Relaxed crystal structures

Ba2O(SeO4) (P21/c), relaxed in r2SCAN:
{"group": "P2_1/c", "cell": {"a": 10.371, "b": 7.889, "c": 7.758, "beta": 108.7}, "sites": [["Ba", "4e", 0.1377, 0.1303, 0.43], ["Ba", "4e", 0.5178, 0.6241, 0.2189], ["Se", "4e", 0.1919, 0.5848, 0.452], ["O", "4e", 0.1922, 0.4609, 0.6241], ["O", "4e", 0.1281, 0.4686, 0.2668], ["O", "4e", 0.3515, 0.6356, 0.4797], ["O", "4e", 0.0971, 0.7538, 0.4386], ["O", "4e", 0.382, 0.3647, 0.0419]]}

Ba2MgWO6 (Fm-3m), relaxed in r2SCAN+rVV10:
{"group": "Fm-3m", "cell": {"a": 8.083}, "sites": [["Ba", "8c", 0.25, 0.25, 0.25], ["Mg", "4a", 0, 0, 0], ["W", "4b", 0.5, 0.5, 0.5], ["O", "24e", 0.2614, 0, 0]]}
